Relaxed surfaces of Ru4Ta2SnGe (P4/mmm)

Miller indices refer to the conventional cell with roughly a = 4.2 Å, c = 6.9 Å. A slab's termination, or an adsorbate's site, needn't be the most stable one. Unless it was free, the lattice is the bulk crystal's, which may come from another functional.

A (112) slab with C added as an adsorbate (1 C, 4 Ge, 16 Ru, 4 Sn and 8 Ta atoms), relaxed in RPBE with the first 16 atoms held:
33
Lattice="6.0449 0 0 0 9.2112 0 0 0 21.8559" pbc="T T F"
Sn 0 3.072 5.874
Ge 0 7.629 6.15
Ru 1.45 0.686 6.396
Ru 4.595 0.686 6.396
Ta 3.022 3.076 6.448
Ta 3.022 7.658 6.367
Ru 1.494 5.392 6.474
Ru 4.551 5.392 6.474
Ta 0 0.79 8.471
Ta 0 5.381 8.516
Ge 3.022 5.38 8.514
Ru 1.518 7.65 8.506
Ru 4.526 7.65 8.506
Sn 3.022 0.782 8.555
Ru 1.481 3.107 8.563
Ru 4.564 3.107 8.563
Ru 1.547 5.478 10.742
Ru 4.498 5.478 10.742
Ge 0 3.227 10.82
Ta 3.022 3.193 10.776
Sn 0 7.808 10.838
Ru 1.499 0.964 10.877
Ru 4.546 0.964 10.877
Ta 3.022 7.775 10.926
Ru 1.56 3.301 12.869
Ru 4.485 3.301 12.869
Ta 0 5.493 12.923
Ta 0 1.193 13.043
Ru 1.482 8.203 13.128
Ru 4.563 8.203 13.128
Ge 3.022 1.132 13.307
Sn 3.023 5.669 13.339
C 0 7.255 14.012

A (112) slab with C added as an adsorbate (1 C, 4 Ge, 16 Ru, 4 Sn and 8 Ta atoms), relaxed in RPBE with the first 16 atoms held:
33
Lattice="6.0449 0 0 0 9.2112 0 0 0 21.8559" pbc="T T F"
Sn 0 3.072 5.874
Ge 0 7.629 6.15
Ru 1.45 0.686 6.396
Ru 4.595 0.686 6.396
Ta 3.022 3.076 6.448
Ta 3.022 7.658 6.367
Ru 1.494 5.392 6.474
Ru 4.551 5.392 6.474
Ta 0 0.79 8.471
Ta 0 5.381 8.516
Ge 3.022 5.38 8.514
Ru 1.518 7.65 8.506
Ru 4.526 7.65 8.506
Sn 3.022 0.782 8.555
Ru 1.481 3.107 8.563
Ru 4.564 3.107 8.563
Ru 1.508 0.795 10.822
Ru 4.537 0.795 10.823
Ge 0 3.065 10.824
Ta 3.023 3.095 10.794
Ru 1.54 5.345 10.811
Ru 4.505 5.345 10.812
Sn 0 7.676 10.813
Ta 3.022 7.674 10.903
Ru 1.554 2.989 12.869
Ru 4.493 2.988 12.87
Ta 0.001 0.846 13.005
Ta 0.001 5.18 12.969
Ge 3.024 0.698 13.061
Ru 1.466 7.427 13.092
Ru 4.576 7.433 13.088
Sn 3.024 5.211 13.624
C 0.003 8.301 14.076

A (112) slab with O added as an adsorbate (4 Ge, 1 O, 16 Ru, 4 Sn and 8 Ta atoms), relaxed in RPBE with the first 16 atoms held:
33
Lattice="6.0449 0 0 0 9.2112 0 0 0 21.8559" pbc="T T F"
Sn 0 3.072 5.874
Ge 0 7.629 6.15
Ru 1.45 0.686 6.396
Ru 4.595 0.686 6.396
Ta 3.022 3.076 6.448
Ta 3.022 7.658 6.367
Ru 1.494 5.392 6.474
Ru 4.551 5.392 6.474
Ta 0 0.79 8.471
Ta 0 5.381 8.516
Ge 3.022 5.38 8.514
Ru 1.518 7.65 8.506
Ru 4.526 7.65 8.506
Sn 3.022 0.782 8.555
Ru 1.481 3.107 8.563
Ru 4.564 3.107 8.563
Ru 1.56 5.374 10.701
Ru 4.485 5.374 10.701
Ru 1.488 0.83 10.84
Ru 4.557 0.83 10.84
Ta 3.022 3.11 10.827
Sn 0 7.636 10.827
Ge 0 3.213 10.857
Ta 3.022 7.698 10.865
Ru 1.531 3.086 12.858
Ru 4.514 3.086 12.858
Ru 1.586 7.82 12.943
Ru 4.459 7.82 12.943
Ta 0 0.834 12.965
Ge 3.022 0.868 13.178
Sn 3.022 5.419 13.329
Ta 0 5.438 13.412
O 0 5.407 15.16

A (112) slab with O added as an adsorbate (4 Ge, 1 O, 16 Ru, 4 Sn and 8 Ta atoms), relaxed in RPBE with the first 16 atoms held:
33
Lattice="6.0449 0 0 0 9.2112 0 0 0 21.8559" pbc="T T F"
Sn 0 3.072 5.874
Ge 0 7.629 6.15
Ru 1.45 0.686 6.396
Ru 4.595 0.686 6.396
Ta 3.022 3.076 6.448
Ta 3.022 7.658 6.367
Ru 1.494 5.392 6.474
Ru 4.551 5.392 6.474
Ta 0 0.79 8.471
Ta 0 5.381 8.516
Ge 3.022 5.38 8.514
Ru 1.518 7.65 8.506
Ru 4.526 7.65 8.506
Sn 3.022 0.782 8.555
Ru 1.481 3.107 8.563
Ru 4.564 3.107 8.563
Ru 4.556 0.844 10.791
Ge 0.022 3.068 10.834
Ta 3.036 3.115 10.812
Ru 1.55 5.392 10.788
Ru 4.518 5.379 10.78
Sn 6.033 7.729 10.797
Ru 1.521 0.827 10.867
Ta 3.001 7.691 10.922
Ru 1.575 3.065 12.87
Ru 4.553 3.094 12.866
Ta 0.034 5.35 12.911
Ru 4.384 7.799 12.916
Ge 3.145 0.905 13.047
Ru 1.36 7.533 13.044
Ta 0.039 0.846 13.141
Sn 3.052 5.367 13.488
O 0.658 8.961 14.497

A (112) slab with O added as an adsorbate (4 Ge, 1 O, 16 Ru, 4 Sn and 8 Ta atoms), relaxed in RPBE with the first 16 atoms held:
33
Lattice="6.0449 0 0 0 9.2112 0 0 0 21.8559" pbc="T T F"
Sn 0 3.072 5.874
Ge 0 7.629 6.15
Ru 1.45 0.686 6.396
Ru 4.595 0.686 6.396
Ta 3.022 3.076 6.448
Ta 3.022 7.658 6.367
Ru 1.494 5.392 6.474
Ru 4.551 5.392 6.474
Ta 0 0.79 8.471
Ta 0 5.381 8.516
Ge 3.022 5.38 8.514
Ru 1.518 7.65 8.506
Ru 4.526 7.65 8.506
Sn 3.022 0.782 8.555
Ru 1.481 3.107 8.563
Ru 4.564 3.107 8.563
Sn 0 7.721 10.748
Ru 1.503 0.828 10.844
Ru 4.542 0.828 10.844
Ge 0 3.077 10.836
Ta 3.022 3.116 10.806
Ru 1.541 5.39 10.803
Ru 4.504 5.39 10.803
Ta 3.022 7.669 10.926
Ru 1.553 3.088 12.882
Ru 4.491 3.088 12.882
Ta 0 5.304 12.937
Ge 3.022 0.803 13.038
Ru 1.436 7.637 12.958
Ru 4.609 7.637 12.958
Ta 0 0.909 13.084
Sn 3.022 5.417 13.518
O 0 8.772 14.39

A (112) slab (4 Ge, 16 Ru, 4 Sn and 8 Ta atoms), relaxed in RPBE with the first 16 atoms held:
32
Lattice="6.0449 0 0 0 9.2112 0 0 0 21.8559" pbc="T T F"
Sn 0 3.072 5.874
Ge 0 7.629 6.15
Ru 1.45 0.686 6.396
Ru 4.595 0.686 6.396
Ta 3.022 3.076 6.448
Ta 3.022 7.658 6.367
Ru 1.494 5.392 6.474
Ru 4.551 5.392 6.474
Ta 0 0.79 8.471
Ta 0 5.381 8.516
Ge 3.022 5.38 8.514
Ru 1.518 7.65 8.506
Ru 4.526 7.65 8.506
Sn 3.022 0.782 8.555
Ru 1.481 3.107 8.563
Ru 4.564 3.107 8.563
Ru 1.504 0.839 10.848
Ru 4.539 0.84 10.849
Ge 0 3.117 10.842
Ta 3.022 3.117 10.842
Ru 1.539 5.386 10.795
Ru 4.503 5.384 10.792
Sn -0.001 7.712 10.799
Ta 3.023 7.709 10.882
Ru 1.525 3.087 12.883
Ru 4.516 3.083 12.881
Ta 0 5.411 12.911
Ta 6.044 0.825 12.986
Ru 1.571 7.782 12.957
Ru 4.475 7.786 12.957
Ge 3.018 0.846 13.204
Sn 3.023 5.408 13.481
